Relaxed structures from a DFT study of interstitial Au in Si (Fd-3m)

They can include metastable forms, forms that only their symmetry keeps from distorting, and reference structures, such as a clean host or a free molecule. Many lattices were held, and may come from another functional. Learned potentials proposed many of the starting structures, and made any amorphous part.

A supercell with the defect (1 Au and 216 Si atoms, charge +1), relaxed in r2SCAN:
217
Lattice="16.3327 0 0 0 0 16.3327 0 -16.3327 0" pbc="T T T"
Si 11.595 -15.678 0.655
Si 6.121 -15.649 0.685
Si 3.414 -12.916 0.687
Si 8.854 -12.938 0.679
Si 14.292 -12.906 0.689
Si 0.683 -10.206 0.681
Si 6.131 -10.217 0.684
Si 11.564 -10.204 0.685
Si 3.416 -7.499 0.681
Si 8.83 -7.499 0.688
Si 14.287 -7.493 0.685
Si 0.715 -4.799 0.662
Si 6.122 -4.767 0.682
Si 3.409 -2.038 0.684
Si 8.821 -2.043 0.691
Si 0.731 -15.57 0.763
Si 11.482 -4.822 0.767
Si 14.344 -2.11 0.851
Si 4.765 -14.287 2.046
Si 10.226 -14.309 2.024
Si 2.042 -11.564 2.045
Si 7.494 -11.577 2.041
Si 12.927 -11.558 2.049
Si 4.772 -8.856 2.044
Si 10.203 -8.848 2.046
Si 15.653 -8.849 2.044
Si 2.061 -6.143 2.045
Si 7.48 -6.126 2.045
Si 4.766 -3.403 2.044
Si 15.634 -14.256 2.076
Si 12.929 -6.147 2.065
Si 15.736 -3.485 2.092
Si 10.173 -3.386 2.077
Si 2.062 -0.68 2.062
Si 7.474 -0.677 2.05
Si 12.932 -0.685 2.084
Si 8.853 -15.654 3.396
Si 3.413 -15.647 3.418
Si 14.291 -15.644 3.427
Si 0.684 -12.911 3.422
Si 6.128 -12.93 3.404
Si 11.571 -12.938 3.395
Si 3.405 -10.208 3.406
Si 8.846 -10.213 3.404
Si 14.291 -10.204 3.409
Si 0.684 -7.491 3.403
Si 6.123 -7.49 3.407
Si 11.562 -7.499 3.42
Si 3.408 -4.767 3.404
Si 8.827 -4.769 3.423
Si 14.291 -4.784 3.422
Si 0.702 -2.042 3.423
Si 6.12 -2.043 3.41
Si 11.558 -2.043 3.428
Si 2.043 -14.287 4.769
Si 7.493 -14.291 4.757
Si 12.926 -14.283 4.774
Si 4.767 -11.569 4.763
Si 10.208 -11.577 4.756
Si 15.652 -11.556 4.776
Si 12.93 -8.852 4.772
Si 2.045 -8.847 4.766
Si 7.486 -8.85 4.764
Si 4.764 -6.128 4.767
Si 10.204 -6.126 4.77
Si 15.659 -6.139 4.774
Si 2.057 -3.408 4.774
Si 7.473 -3.403 4.777
Si 12.933 -3.406 4.771
Si 4.768 -0.68 4.771
Si 10.199 -0.677 4.775
Si 15.656 -0.684 4.77
Si 0.683 -15.652 6.127
Si 6.131 -15.65 6.118
Si 11.564 -15.649 6.129
Si 3.406 -12.927 6.125
Si 8.846 -12.93 6.121
Si 14.291 -12.924 6.129
Si 0.683 -10.199 6.133
Si 6.124 -10.208 6.126
Si 11.566 -10.217 6.118
Si 3.402 -7.486 6.128
Si 8.843 -7.49 6.126
Si 14.291 -7.492 6.129
Si 0.685 -4.768 6.126
Si 6.116 -4.767 6.133
Si 11.568 -4.767 6.128
Si 3.41 -2.042 6.129
Si 8.84 -2.043 6.129
Si 14.292 -2.044 6.129
Si 4.772 -14.288 7.477
Si 10.204 -14.287 7.485
Si 15.653 -14.288 7.483
Si 2.045 -11.565 7.484
Si 7.486 -11.569 7.483
Si 12.93 -11.562 7.481
Si 10.206 -8.856 7.477
Si 4.765 -8.847 7.485
Si 15.656 -8.838 7.492
Si 2.043 -6.125 7.489
Si 7.483 -6.128 7.486
Si 12.93 -6.13 7.482
Si 4.757 -3.405 7.492
Si 10.205 -3.403 7.484
Si 15.657 -3.406 7.481
Si 2.049 -0.679 7.481
Si 7.479 -0.68 7.481
Si 12.929 -0.679 7.482
Si 3.416 -15.652 8.834
Si 8.832 -15.647 8.836
Si 14.288 -15.649 8.84
Si 0.684 -12.929 8.84
Si 6.124 -12.927 8.844
Si 11.563 -12.916 8.836
Si 3.402 -10.205 8.847
Si 8.844 -10.208 8.844
Si 14.291 -10.202 8.839
Si 6.122 -7.486 8.848
Si 11.569 -7.499 8.834
Si 8.846 -4.767 8.842
Si 14.295 -4.771 8.836
Si 0.689 -2.045 8.835
Si 6.12 -2.042 8.84
Si 11.565 -2.038 8.84
Si 0.68 -7.478 8.855
Si 3.396 -4.765 8.854
Si 2.062 -14.286 10.188
Si 7.481 -14.287 10.207
Si 12.93 -14.27 10.188
Si 4.765 -11.565 10.204
Si 10.205 -11.564 10.207
Si 15.659 -11.556 10.191
Si 12.93 -8.85 10.201
Si 2.043 -8.842 10.207
Si 7.483 -8.847 10.205
Si 4.761 -6.125 10.207
Si 10.205 -6.143 10.189
Si 15.65 -6.117 10.215
Si 2.035 -3.401 10.214
Si 7.475 -3.408 10.193
Si 12.93 -3.41 10.184
Si 4.769 -0.679 10.201
Si 10.187 -0.68 10.187
Si 15.663 -0.679 10.182
Si 0.716 -15.668 11.533
Si 11.486 -15.571 11.518
Si 14.292 -12.908 11.546
Si 11.587 -4.799 11.534
Si 8.827 -2.042 11.548
Si 14.29 -2.037 11.527
Si 6.123 -15.652 11.566
Si 3.409 -12.929 11.565
Si 8.828 -12.911 11.566
Si 0.685 -10.207 11.564
Si 6.116 -10.199 11.567
Si 11.568 -10.206 11.566
Si 3.395 -7.478 11.569
Si 8.846 -7.491 11.566
Si 14.295 -7.497 11.561
Si 6.124 -4.768 11.565
Si 0.663 -4.747 11.586
Si 3.414 -2.045 11.56
Si 15.739 -14.233 12.844
Si 10.158 -3.484 12.847
Si 12.879 -0.612 12.761
Si 4.767 -14.288 12.929
Si 10.174 -14.256 12.948
Si 2.059 -11.556 12.923
Si 7.473 -11.556 12.93
Si 12.934 -11.562 12.926
Si 15.657 -8.851 12.926
Si 4.757 -8.838 12.927
Si 10.205 -8.849 12.929
Si 2.034 -6.117 12.932
Si 7.475 -6.138 12.924
Si 12.93 -6.149 12.921
Si 4.768 -3.406 12.926
Si 2.067 -0.679 12.919
Si 7.479 -0.684 12.927
Si 15.627 -3.377 12.955
Si 14.357 -15.479 14.224
Si 11.399 -2.109 14.238
Si 3.41 -15.649 14.294
Si 8.823 -15.644 14.291
Si 0.704 -12.908 14.291
Si 6.121 -12.924 14.291
Si 11.561 -12.906 14.29
Si 3.411 -10.202 14.291
Si 8.84 -10.204 14.291
Si 14.293 -10.204 14.289
Si 0.688 -7.497 14.288
Si 6.12 -7.492 14.291
Si 11.565 -7.493 14.295
Si 3.413 -4.771 14.288
Si 8.827 -4.784 14.291
Si 14.287 -4.805 14.296
Si 0.723 -2.038 14.293
Si 6.121 -2.044 14.29
Au 13.611 -1.363 14.973
Si 12.935 -14.251 15.647
Si 15.656 -11.562 15.648
Si 7.479 -3.406 15.649
Si 2.062 -14.27 15.652
Si 7.475 -14.283 15.656
Si 4.768 -11.562 15.652
Si 10.201 -11.558 15.656
Si 2.048 -8.85 15.652
Si 7.478 -8.852 15.652
Si 12.929 -8.85 15.654
Si 4.768 -6.13 15.652
Si 10.185 -6.147 15.653
Si 15.661 -6.149 15.653
Si 12.864 -3.577 15.718
Si 2.066 -3.41 15.652
Si 4.768 -0.678 15.653
Si 10.166 -0.685 15.65
Si 15.822 -0.612 15.704
